Relaxed point defects in In4GeS4 (Pa-3)

Each is one defect in a periodic cell, named by the atoms that it adds and removes. Nearby atoms may have rearranged, and its site needn't be the most stable one. Unless it was free, the lattice is the bulk crystal's, which may come from another functional.

S in place of one Ge atom (Ge7In32S33, charge -2), relaxed in r2SCAN:
72
Lattice="12.3044 0 0 0 12.3044 0 0 0 12.3044" pbc="T T T"
In 6.832 8.913 0.402
In 11.198 2.756 0.508
In 8.935 5.745 0.696
In 9.509 11.854 0.679
S 0.183 0.712 0.913
S 11.376 5.161 0.936
S 9.243 8.244 0.928
S 8.879 2.052 0.96
S 7.052 11.314 0.954
Ge 4.867 7.39 1.241
S 0.92 9.246 2.034
S 5.401 3.037 2.056
In 2.598 2.613 2.434
In 5.704 5.39 2.727
In 3.366 8.891 2.78
In 0.185 11.488 2.845
S 2.077 5.461 3.037
S 8.256 5.299 3.103
S 10.02 11.312 3.136
S 4.026 11.353 3.057
In 8.769 2.827 3.412
In 11.93 5.441 3.377
In 9.428 8.838 3.402
In 6.549 11.572 3.373
S 11.293 3.058 4.017
S 6.991 9.154 4.051
Ge 7.366 1.242 4.936
Ge 11.038 7.404 4.879
S 5.221 5.214 5.172
S 0.904 11.383 5.183
S 3.01 2.087 5.296
S 3.122 8.292 5.252
In 2.788 5.739 5.387
In 3.365 11.942 5.432
In 5.345 2.77 5.709
In 0.721 8.929 5.716
In 11.642 3.369 6.536
In 6.847 9.535 6.567
In 9.032 0.438 6.823
In 9.531 6.562 6.853
S 9.253 10.199 7.002
S 11.461 0.959 7.14
S 9.242 4.048 7.068
S 7.105 7.095 7.069
Ge 1.328 4.865 7.408
Ge 4.887 11.079 7.392
S 5.249 3.164 8.222
S 0.952 9.256 8.227
In 5.769 0.774 8.861
In 0.461 6.856 8.911
In 3.424 9.557 8.938
In 2.789 3.298 8.955
S 4.073 7.071 9.142
S 8.321 0.93 9.167
S 10.235 7.058 9.215
S 2.196 0.93 9.489
In 8.936 3.366 9.512
In 6.582 6.853 9.495
In 9.537 9.513 9.46
In 12.021 0.715 9.599
S 7.083 9.235 10.184
S 11.355 3.069 10.309
Ge 7.438 4.903 11.013
Ge 11.011 11.014 10.978
S 5.533 0.981 11.259
S 3.132 4.09 11.372
S 0.923 7.098 11.351
S 3.179 10.112 11.356
In 3.368 6.615 11.537
In 0.781 9.585 11.785
In 5.523 3.348 11.877
In 3.083 0.498 12.222

S in place of one Ge atom (Ge7In32S33, charge -4), relaxed in r2SCAN:
72
Lattice="12.3044 0 0 0 12.3044 0 0 0 12.3044" pbc="T T T"
In 12.257 2.876 0.403
In 6.864 9.075 0.438
In 8.947 5.741 0.717
In 9.836 12.004 0.833
S 9.493 2.173 0.91
S 11.337 5.395 0.915
S 9.193 8.281 0.982
S 7.234 11.463 0.971
Ge 4.943 7.445 1.245
S 0.393 12.291 1.179
S 5.335 3.056 2.009
S 0.912 8.81 2.165
In 2.45 2.494 2.351
In 5.725 5.383 2.696
In 3.375 8.806 2.838
S 2.105 5.356 3.016
S 8.254 5.248 3.108
In 0.18 10.998 3.127
S 4 11.297 3.067
In 8.972 2.783 3.271
In 11.933 5.5 3.287
S 10.002 11.236 3.325
In 6.539 11.582 3.336
In 9.366 8.794 3.462
S 11.377 3.136 4.085
S 6.92 9.151 4.07
Ge 7.411 1.296 4.803
Ge 11.049 7.38 4.905
S 5.218 5.213 5.15
S 3.032 2.076 5.233
S 3.16 8.219 5.315
In 2.765 5.673 5.363
S 0.95 11.262 5.402
In 3.38 11.935 5.443
In 5.38 2.764 5.626
In 0.766 8.805 5.862
In 11.548 3.419 6.617
In 6.784 9.537 6.587
In 8.952 0.473 6.771
In 9.522 6.569 6.867
S 11.376 0.967 7.041
S 9.12 4.08 7.01
S 9.188 10.228 6.993
S 7.089 7.111 7.105
Ge 1.26 4.924 7.398
Ge 4.857 11.093 7.437
S 5.248 3.168 8.153
S 0.944 9.249 8.328
In 2.777 3.339 8.828
In 5.755 0.799 8.872
In 0.471 6.854 9.032
S 2.123 0.95 9.15
S 8.281 0.977 9.144
In 3.376 9.672 9.075
S 10.226 7.097 9.23
S 4.082 7.199 9.177
In 9.53 9.572 9.443
In 11.921 0.802 9.53
In 8.947 3.424 9.494
In 6.577 6.9 9.542
S 11.365 3.214 10.024
S 7.085 9.284 10.202
Ge 7.445 4.927 11.027
Ge 11.006 11.041 10.968
S 3.191 4.157 11.247
S 5.388 0.967 11.26
S 1.009 7.235 11.405
S 3.151 10.356 11.461
In 3.408 6.661 11.561
In 5.543 3.343 11.845
In 2.741 0.886 11.912
In 0.782 9.803 12.028

S in place of one Ge atom (Ge7In32S33, charge -1, atomic moments summing to 0.7 μB), relaxed in r2SCAN:
72
Lattice="12.3044 0 0 0 12.3044 0 0 0 12.3044" pbc="T T T"
In 6.85 8.916 0.407
In 11.228 2.742 0.495
In 8.955 5.745 0.711
In 9.47 11.835 0.696
S 0.298 0.735 0.948
S 11.394 5.151 0.935
S 9.254 8.248 0.928
S 7.028 11.326 0.947
S 8.922 2.043 0.978
Ge 4.883 7.401 1.246
S 5.523 3.08 2.05
S 0.908 9.219 2.051
In 2.913 2.483 2.325
In 5.751 5.447 2.766
In 3.367 8.9 2.755
In 0.182 11.464 2.857
S 2.108 5.148 2.988
S 4.04 11.334 3.036
S 8.294 5.307 3.123
S 10.023 11.311 3.142
In 8.783 2.821 3.434
In 11.955 5.379 3.378
In 9.452 8.824 3.407
In 6.568 11.553 3.379
S 11.288 3.016 4.035
S 7.009 9.145 4.06
Ge 7.37 1.225 4.942
Ge 11.064 7.373 4.876
S 3.03 2.064 5.071
S 5.226 5.2 5.191
S 3.092 8.21 5.193
S 0.91 11.372 5.195
In 2.775 5.656 5.331
In 3.368 11.915 5.404
In 5.345 2.75 5.681
In 0.73 8.915 5.723
In 11.608 3.36 6.552
In 6.84 9.529 6.574
In 8.997 0.433 6.865
In 9.527 6.558 6.851
S 9.241 10.201 7.023
S 9.214 4.043 7.071
S 7.096 7.095 7.074
S 11.434 0.945 7.151
Ge 1.292 4.885 7.386
Ge 4.872 11.08 7.397
S 5.184 3.139 8.193
S 0.95 9.285 8.234
In 5.733 0.774 8.876
In 0.461 6.887 8.907
In 2.753 3.366 8.966
In 3.397 9.621 8.995
S 8.271 0.947 9.214
S 4.059 7.142 9.195
S 10.236 7.066 9.217
S 2.141 0.983 9.523
In 8.923 3.387 9.515
In 6.572 6.897 9.5
In 9.528 9.512 9.472
In 11.943 0.711 9.607
S 7.076 9.27 10.193
S 11.344 3.076 10.301
Ge 7.458 4.951 11.007
Ge 10.982 11.013 11.007
S 5.43 0.998 11.297
S 0.935 7.129 11.349
S 3.143 4.103 11.385
S 3.114 10.287 11.426
In 3.368 6.612 11.57
In 0.741 9.597 11.819
In 5.558 3.395 11.854
In 2.974 0.632 12.062

S in place of one Ge atom (Ge7In32S33, charge -3, atomic moments summing to 0.7 μB), relaxed in r2SCAN:
72
Lattice="12.3044 0 0 0 12.3044 0 0 0 12.3044" pbc="T T T"
In 6.857 9.078 0.426
In 12.13 2.941 0.61
In 8.927 5.763 0.738
In 9.74 11.986 0.772
S 0.413 0.045 0.946
S 9.485 2.176 0.951
S 11.33 5.456 0.958
S 9.188 8.299 0.96
S 7.193 11.475 0.964
Ge 4.95 7.44 1.227
S 5.339 3.087 2.004
In 2.583 2.647 2.137
S 0.907 8.863 2.123
In 5.745 5.42 2.719
In 3.369 8.778 2.809
S 2.107 5.305 3.022
In 0.262 11.114 2.973
S 4.026 11.254 3.005
S 8.261 5.25 3.131
S 10.08 11.278 3.237
In 8.946 2.78 3.319
In 11.926 5.5 3.339
In 6.562 11.576 3.349
In 9.425 8.833 3.43
S 11.375 3.117 4.089
S 6.973 9.154 4.051
Ge 7.408 1.281 4.849
S 3.013 2.057 4.948
Ge 11.048 7.403 4.919
S 5.223 5.208 5.162
S 3.131 8.205 5.284
S 0.941 11.315 5.291
In 2.772 5.649 5.386
In 3.382 11.929 5.355
In 5.324 2.747 5.574
In 0.752 8.865 5.814
In 11.574 3.393 6.605
In 6.788 9.545 6.559
In 8.987 0.482 6.816
In 9.516 6.564 6.867
S 9.185 10.236 6.982
S 11.426 0.96 7.143
S 9.168 4.064 7.067
S 7.084 7.12 7.094
Ge 1.268 4.887 7.426
Ge 4.844 11.109 7.392
S 5.118 3.127 8.107
S 0.938 9.279 8.293
In 5.745 0.807 8.841
In 2.702 3.319 8.975
In 0.46 6.878 8.975
In 3.382 9.66 9.029
S 8.275 0.996 9.164
S 10.219 7.091 9.227
S 4.068 7.179 9.164
In 9.476 9.547 9.426
In 6.567 6.908 9.529
In 11.887 0.773 9.644
S 2.108 0.962 9.584
In 9.002 3.429 9.554
S 11.395 3.167 10.233
S 7.032 9.299 10.187
Ge 7.459 4.95 11.022
Ge 10.95 10.98 10.967
S 5.426 0.986 11.249
S 3.177 4.162 11.344
S 0.99 7.185 11.364
S 3.147 10.28 11.467
In 3.404 6.676 11.555
In 5.556 3.372 11.825
In 0.737 9.712 11.946
In 2.965 0.614 12.182
